Relaxed surfaces of GeW2Si3 (P4/nmm)

Miller indices refer to the conventional cell with roughly a = 3.2 Å, c = 15.8 Å. A slab's termination, or an adsorbate's site, needn't be the most stable one. Unless it was free, the lattice is the bulk crystal's, which may come from another functional.

A (110) slab (8 Ge, 24 Si and 16 W atoms), relaxed in RPBE:
48
Lattice="4.6253 0 0 0 16.0442 0 0 0 21.6779" pbc="T T F"
Ge 0 1.013 6.966
Ge 2.313 15.031 6.966
Si 2.313 7.314 7.329
Si 0 8.73 7.329
Si 0 3.485 7.384
Si 2.313 4.795 7.389
Si 0 11.249 7.389
Si 2.313 12.559 7.384
W 2.313 2.192 7.486
W 0 6.063 7.545
W 2.313 9.982 7.545
W 0 13.853 7.486
Ge 2.313 0.698 9.582
Ge 0 15.346 9.582
W 0 2.118 9.713
Si 2.313 3.419 9.695
Si 0 4.733 9.688
W 2.313 6.057 9.715
Si 0 7.367 9.684
Si 2.313 8.677 9.684
W 0 9.988 9.715
Si 2.313 11.311 9.688
Si 0 12.625 9.695
W 2.313 13.926 9.713
W 2.313 2.118 11.965
Si 0 3.419 11.983
Si 2.313 4.733 11.99
W 0 6.057 11.963
Si 2.313 7.367 11.994
Si 0 8.677 11.994
W 2.313 9.988 11.963
Si 0 11.311 11.99
Si 2.313 12.625 11.983
W 0 13.926 11.965
Ge 0 0.698 12.096
Ge 2.313 15.346 12.096
W 2.313 6.063 14.133
W 0 9.982 14.133
W 0 2.192 14.192
W 2.313 13.853 14.192
Si 2.313 3.485 14.294
Si 0 4.795 14.289
Si 0 7.314 14.348
Si 2.313 8.73 14.348
Si 2.313 11.249 14.289
Si 0 12.559 14.294
Ge 2.313 1.013 14.711
Ge 0 15.031 14.711

A (110) slab with C added as an adsorbate (1 C, 16 Ge, 48 Si and 32 W atoms), relaxed in RPBE with the first 48 atoms held:
97
Lattice="9.2506 0 0 0 16.0442 0 0 0 21.6779" pbc="T T F"
Ge 0 1.013 5.716
Ge 4.625 1.013 5.716
Ge 2.313 15.031 5.716
Ge 6.938 15.031 5.716
Si 0 3.485 6.134
Si 4.625 3.485 6.134
Si 2.313 4.795 6.139
Si 6.938 4.795 6.139
Si 2.313 7.314 6.079
Si 6.938 7.314 6.079
Si 0 8.73 6.079
Si 4.625 8.73 6.079
Si 0 11.249 6.139
Si 4.625 11.249 6.139
Si 2.313 12.559 6.134
Si 6.938 12.559 6.134
W 2.313 2.192 6.236
W 6.938 2.192 6.236
W 0 13.853 6.236
W 4.625 13.853 6.236
W 0 6.063 6.295
W 4.625 6.063 6.295
W 2.313 9.982 6.295
W 6.938 9.982 6.295
Ge 2.313 0.698 8.332
Ge 6.938 0.698 8.332
Ge 0 15.346 8.332
Ge 4.625 15.346 8.332
Si 2.313 3.419 8.445
Si 6.938 3.419 8.445
Si 0 4.733 8.438
Si 4.625 4.733 8.438
Si 0 7.367 8.434
Si 4.625 7.367 8.434
Si 2.313 8.677 8.434
Si 6.938 8.677 8.434
Si 2.313 11.311 8.438
Si 6.938 11.311 8.438
Si 0 12.625 8.445
Si 4.625 12.625 8.445
W 0 2.118 8.463
W 4.625 2.118 8.463
W 2.313 6.057 8.465
W 6.938 6.057 8.465
W 0 9.988 8.465
W 4.625 9.988 8.465
W 2.313 13.926 8.463
W 6.938 13.926 8.463
W 2.323 2.115 10.728
W 6.935 2.118 10.707
Si 0 3.418 10.732
Si 4.627 3.42 10.739
Si 2.31 4.73 10.738
Si 6.933 4.732 10.743
W 4.62 6.055 10.712
W 9.244 6.05 10.703
Si 2.302 7.366 10.743
Si 6.931 7.368 10.747
Si 9.235 8.664 10.731
W 2.304 9.975 10.721
W 6.918 9.988 10.718
Si 4.628 11.32 10.746
Si 9.245 11.301 10.726
Si 2.317 12.613 10.732
Si 6.964 12.633 10.729
W 0.027 13.937 10.718
W 4.647 13.945 10.715
Ge 0.013 0.705 10.848
Ge 4.635 0.694 10.824
Si 4.614 8.682 10.778
Ge 6.963 15.363 10.804
Ge 2.328 15.345 10.894
W 4.626 2.152 12.934
W 9.242 2.207 12.944
W 2.318 6.064 12.879
W 6.919 6.063 12.885
W 9.176 9.936 12.881
W 4.573 10.105 12.94
W 7.077 13.938 12.925
Si 6.904 3.454 13.045
Si 4.621 4.789 13.049
Si 9.244 4.796 13.031
Si 2.076 11.122 13.044
Si 9.246 12.545 13.011
Si 4.95 12.704 12.98
W 2.428 13.698 12.983
Si 2.335 3.485 13.059
Si 4.614 7.345 13.066
Si 9.238 7.296 13.088
Si 6.847 8.731 13.107
Si 6.987 11.263 13.066
Si 2.247 8.668 13.157
Ge 6.965 0.906 13.366
Ge 2.289 1.003 13.438
Ge 4.719 15.242 13.411
Ge 0.184 14.982 13.504
C 3.499 11.97 13.813

A (110) slab (16 Ge, 48 Si and 32 W atoms), relaxed in RPBE with the first 48 atoms held:
96
Lattice="9.2506 0 0 0 16.0442 0 0 0 21.6779" pbc="T T F"
Ge 0 1.013 5.716
Ge 4.625 1.013 5.716
Ge 2.313 15.031 5.716
Ge 6.938 15.031 5.716
Si 0 3.485 6.134
Si 4.625 3.485 6.134
Si 2.313 4.795 6.139
Si 6.938 4.795 6.139
Si 2.313 7.314 6.079
Si 6.938 7.314 6.079
Si 0 8.73 6.079
Si 4.625 8.73 6.079
Si 0 11.249 6.139
Si 4.625 11.249 6.139
Si 2.313 12.559 6.134
Si 6.938 12.559 6.134
W 2.313 2.192 6.236
W 6.938 2.192 6.236
W 0 13.853 6.236
W 4.625 13.853 6.236
W 0 6.063 6.295
W 4.625 6.063 6.295
W 2.313 9.982 6.295
W 6.938 9.982 6.295
Ge 2.313 0.698 8.332
Ge 6.938 0.698 8.332
Ge 0 15.346 8.332
Ge 4.625 15.346 8.332
Si 2.313 3.419 8.445
Si 6.938 3.419 8.445
Si 0 4.733 8.438
Si 4.625 4.733 8.438
Si 0 7.367 8.434
Si 4.625 7.367 8.434
Si 2.313 8.677 8.434
Si 6.938 8.677 8.434
Si 2.313 11.311 8.438
Si 6.938 11.311 8.438
Si 0 12.625 8.445
Si 4.625 12.625 8.445
W 0 2.118 8.463
W 4.625 2.118 8.463
W 2.313 6.057 8.465
W 6.938 6.057 8.465
W 0 9.988 8.465
W 4.625 9.988 8.465
W 2.313 13.926 8.463
W 6.938 13.926 8.463
W 2.313 2.117 10.716
W 6.937 2.117 10.714
Si 0 3.419 10.733
Si 4.624 3.419 10.733
Si 2.312 4.732 10.742
Si 6.937 4.732 10.743
W -0.001 6.057 10.713
W 4.625 6.057 10.713
Si 2.312 7.367 10.744
Si 6.937 7.367 10.745
Si 0 8.677 10.744
Si 4.625 8.678 10.745
W 2.313 9.987 10.713
W 6.938 9.987 10.712
Si 0 11.312 10.742
Si 4.625 11.311 10.743
Si 2.313 12.624 10.734
Si 6.938 12.625 10.733
W 4.626 13.926 10.714
W 9.25 13.927 10.715
Ge 0 0.699 10.846
Ge 4.624 0.697 10.845
Ge 2.312 15.346 10.848
Ge 6.938 15.347 10.846
W 4.625 2.191 12.94
W 9.249 2.192 12.942
W 2.311 6.063 12.884
W 6.936 6.063 12.886
W 0.001 9.981 12.884
W 4.626 9.981 12.886
W 2.313 13.85 12.943
W 6.937 13.852 12.941
Si 2.312 3.482 13.049
Si 6.936 3.479 13.046
Si 4.624 4.794 13.035
Si 9.248 4.794 13.035
Si 2.314 11.249 13.036
Si 6.938 11.25 13.035
Si 4.624 12.565 13.045
Si 9.249 12.563 13.046
Si -0.001 7.314 13.1
Si 4.622 7.315 13.099
Si 2.313 8.73 13.102
Si 6.94 8.73 13.101
Ge 2.311 1.007 13.459
Ge 6.938 0.998 13.452
Ge 0 15.042 13.455
Ge 4.623 15.046 13.451

A (110) slab with O added as an adsorbate (16 Ge, 1 O, 48 Si and 32 W atoms), relaxed in RPBE with the first 48 atoms held:
97
Lattice="9.2506 0 0 0 16.0442 0 0 0 21.6779" pbc="T T F"
Ge 0 1.013 5.716
Ge 4.625 1.013 5.716
Ge 2.313 15.031 5.716
Ge 6.938 15.031 5.716
Si 0 3.485 6.134
Si 4.625 3.485 6.134
Si 2.313 4.795 6.139
Si 6.938 4.795 6.139
Si 2.313 7.314 6.079
Si 6.938 7.314 6.079
Si 0 8.73 6.079
Si 4.625 8.73 6.079
Si 0 11.249 6.139
Si 4.625 11.249 6.139
Si 2.313 12.559 6.134
Si 6.938 12.559 6.134
W 2.313 2.192 6.236
W 6.938 2.192 6.236
W 0 13.853 6.236
W 4.625 13.853 6.236
W 0 6.063 6.295
W 4.625 6.063 6.295
W 2.313 9.982 6.295
W 6.938 9.982 6.295
Ge 2.313 0.698 8.332
Ge 6.938 0.698 8.332
Ge 0 15.346 8.332
Ge 4.625 15.346 8.332
Si 2.313 3.419 8.445
Si 6.938 3.419 8.445
Si 0 4.733 8.438
Si 4.625 4.733 8.438
Si 0 7.367 8.434
Si 4.625 7.367 8.434
Si 2.313 8.677 8.434
Si 6.938 8.677 8.434
Si 2.313 11.311 8.438
Si 6.938 11.311 8.438
Si 0 12.625 8.445
Si 4.625 12.625 8.445
W 0 2.118 8.463
W 4.625 2.118 8.463
W 2.313 6.057 8.465
W 6.938 6.057 8.465
W 0 9.988 8.465
W 4.625 9.988 8.465
W 2.313 13.926 8.463
W 6.938 13.926 8.463
W 2.309 2.112 10.709
W 6.928 2.11 10.699
Si 4.624 3.414 10.726
Si 9.248 3.409 10.708
Si 2.318 4.73 10.748
Si 6.929 4.732 10.735
W 4.614 6.058 10.718
Si 0.011 8.672 10.742
Si 4.639 8.679 10.735
W 2.323 9.999 10.692
W 6.944 9.989 10.71
Si 0.004 11.31 10.737
Si 4.633 11.321 10.733
Si 2.319 12.629 10.729
Si 6.942 12.626 10.734
W 0.008 13.924 10.734
W 4.627 13.932 10.713
Ge 4.623 0.691 10.831
Ge 9.243 0.695 10.845
W 0.021 6.057 10.751
Si 2.308 7.363 10.789
Si 6.952 7.365 10.752
Ge 6.94 15.342 10.846
Ge 2.313 15.352 10.842
W 4.612 2.169 12.927
W 9.223 2.202 12.93
Si 9.041 4.683 12.948
W 6.904 6.061 12.9
W 0.022 9.951 12.875
W 4.635 9.997 12.869
W 2.318 13.866 12.938
W 6.94 13.851 12.946
Si 2.357 3.442 12.98
Si 6.87 3.442 13.025
Si 4.596 4.779 13.036
W 2.322 6.051 13.004
Si 2.35 8.857 13.049
Si 2.322 11.294 13.034
Si 6.954 11.251 13.037
Si 4.636 12.577 13.038
Si 4.625 7.318 13.075
Si 6.902 8.747 13.111
Si 0.004 12.542 13.065
Si 9.055 7.394 13.324
Ge 2.287 0.938 13.425
Ge 6.943 0.965 13.422
Ge 4.628 15.057 13.429
Ge 0.002 14.986 13.504
O 1.069 6.728 14.349

A (110) slab with O added as an adsorbate (16 Ge, 1 O, 48 Si and 32 W atoms), relaxed in RPBE with the first 48 atoms held:
97
Lattice="9.2506 0 0 0 16.0442 0 0 0 21.6779" pbc="T T F"
Ge 0 1.013 5.716
Ge 4.625 1.013 5.716
Ge 2.313 15.031 5.716
Ge 6.938 15.031 5.716
Si 0 3.485 6.134
Si 4.625 3.485 6.134
Si 2.313 4.795 6.139
Si 6.938 4.795 6.139
Si 2.313 7.314 6.079
Si 6.938 7.314 6.079
Si 0 8.73 6.079
Si 4.625 8.73 6.079
Si 0 11.249 6.139
Si 4.625 11.249 6.139
Si 2.313 12.559 6.134
Si 6.938 12.559 6.134
W 2.313 2.192 6.236
W 6.938 2.192 6.236
W 0 13.853 6.236
W 4.625 13.853 6.236
W 0 6.063 6.295
W 4.625 6.063 6.295
W 2.313 9.982 6.295
W 6.938 9.982 6.295
Ge 2.313 0.698 8.332
Ge 6.938 0.698 8.332
Ge 0 15.346 8.332
Ge 4.625 15.346 8.332
Si 2.313 3.419 8.445
Si 6.938 3.419 8.445
Si 0 4.733 8.438
Si 4.625 4.733 8.438
Si 0 7.367 8.434
Si 4.625 7.367 8.434
Si 2.313 8.677 8.434
Si 6.938 8.677 8.434
Si 2.313 11.311 8.438
Si 6.938 11.311 8.438
Si 0 12.625 8.445
Si 4.625 12.625 8.445
W 0 2.118 8.463
W 4.625 2.118 8.463
W 2.313 6.057 8.465
W 6.938 6.057 8.465
W 0 9.988 8.465
W 4.625 9.988 8.465
W 2.313 13.926 8.463
W 6.938 13.926 8.463
W 2.309 2.117 10.72
W 6.929 2.114 10.714
Si 0.001 3.427 10.733
Si 4.625 3.42 10.727
Si 2.326 4.735 10.75
Si 6.941 4.727 10.727
W 4.637 6.056 10.676
Si 6.949 7.374 10.727
Si 0.01 8.671 10.739
Si 4.63 8.674 10.734
W 2.315 9.989 10.709
W 6.94 9.99 10.701
Si 4.626 11.316 10.734
Si 2.316 12.619 10.738
Si 6.939 12.622 10.735
W 0.003 13.921 10.736
W 4.625 13.928 10.718
Ge 4.62 0.692 10.833
W 0.017 6.059 10.758
Si 2.324 7.371 10.76
Si 9.249 11.303 10.75
Ge 6.939 15.343 10.847
Ge 9.245 0.709 10.865
Ge 2.309 15.346 10.853
W 4.597 2.175 12.927
W 2.378 6.067 12.922
W 6.836 6.064 12.854
W 9.244 9.925 12.898
W 4.631 9.991 12.868
W 2.308 13.842 12.945
W 6.939 13.85 12.942
W 9.217 2.241 12.958
Si 2.304 3.473 13.033
Si 6.876 3.473 13.042
Si 4.591 4.778 12.991
Si 4.597 7.333 13.039
Si 6.946 11.243 13.035
Si 4.628 12.566 13.047
Si 9.1 4.794 13.115
Si 2.351 8.733 13.093
Si 6.88 8.733 13.084
Si 2.309 11.228 13.055
Si 9.245 12.529 13.067
Si 9.017 7.366 13.253
Ge 2.269 0.989 13.435
Ge 6.932 0.975 13.414
Ge 4.621 15.043 13.433
Ge 0.001 15.001 13.477
O 0.708 6.079 14.206

A (110) slab with O added as an adsorbate (16 Ge, 1 O, 48 Si and 32 W atoms), relaxed in RPBE with the first 48 atoms held:
97
Lattice="9.2506 0 0 0 16.0442 0 0 0 21.6779" pbc="T T F"
Ge 0 1.013 5.716
Ge 4.625 1.013 5.716
Ge 2.313 15.031 5.716
Ge 6.938 15.031 5.716
Si 0 3.485 6.134
Si 4.625 3.485 6.134
Si 2.313 4.795 6.139
Si 6.938 4.795 6.139
Si 2.313 7.314 6.079
Si 6.938 7.314 6.079
Si 0 8.73 6.079
Si 4.625 8.73 6.079
Si 0 11.249 6.139
Si 4.625 11.249 6.139
Si 2.313 12.559 6.134
Si 6.938 12.559 6.134
W 2.313 2.192 6.236
W 6.938 2.192 6.236
W 0 13.853 6.236
W 4.625 13.853 6.236
W 0 6.063 6.295
W 4.625 6.063 6.295
W 2.313 9.982 6.295
W 6.938 9.982 6.295
Ge 2.313 0.698 8.332
Ge 6.938 0.698 8.332
Ge 0 15.346 8.332
Ge 4.625 15.346 8.332
Si 2.313 3.419 8.445
Si 6.938 3.419 8.445
Si 0 4.733 8.438
Si 4.625 4.733 8.438
Si 0 7.367 8.434
Si 4.625 7.367 8.434
Si 2.313 8.677 8.434
Si 6.938 8.677 8.434
Si 2.313 11.311 8.438
Si 6.938 11.311 8.438
Si 0 12.625 8.445
Si 4.625 12.625 8.445
W 0 2.118 8.463
W 4.625 2.118 8.463
W 2.313 6.057 8.465
W 6.938 6.057 8.465
W 0 9.988 8.465
W 4.625 9.988 8.465
W 2.313 13.926 8.463
W 6.938 13.926 8.463
W 2.313 2.109 10.747
W 6.938 2.114 10.72
Si -0.001 3.422 10.737
Si 4.626 3.422 10.737
Si 2.313 4.73 10.745
Si 6.938 4.734 10.741
W 0.002 6.056 10.714
W 4.624 6.056 10.714
Si 2.313 7.371 10.741
Si 6.938 7.369 10.741
Si 4.628 8.678 10.749
Si 9.248 8.678 10.749
W 2.313 9.999 10.733
W 6.938 9.987 10.706
Si 4.628 11.316 10.74
Si 9.248 11.316 10.74
Si 2.313 12.626 10.725
Si 6.938 12.629 10.725
W 0.017 13.929 10.716
W 4.608 13.929 10.716
Ge 0.003 0.698 10.822
Ge 4.622 0.698 10.822
Ge 6.938 15.34 10.824
Ge 2.313 15.312 10.933
W 4.628 2.18 12.937
W 9.248 2.18 12.937
W 2.313 6.074 12.878
W 6.938 6.068 12.882
W 4.633 9.994 12.883
W 9.243 9.994 12.883
W 6.938 13.86 12.938
Si 6.938 3.488 13.047
Si 6.938 11.248 13.043
Si 4.696 12.586 13.003
Si 9.18 12.586 13.003
Si 2.313 3.506 13.078
Si 0.002 4.809 13.057
Si 4.623 4.809 13.057
Si 4.628 7.318 13.096
Si 9.248 7.318 13.096
Si 2.313 8.72 13.123
Si 6.938 8.745 13.093
Si 2.313 11.204 13.055
Ge 4.697 15.227 13.314
Ge 9.178 15.227 13.314
Ge 6.938 1.009 13.447
W 2.313 13.789 13.408
Ge 2.313 1.043 13.461
O 2.313 13.701 15.141
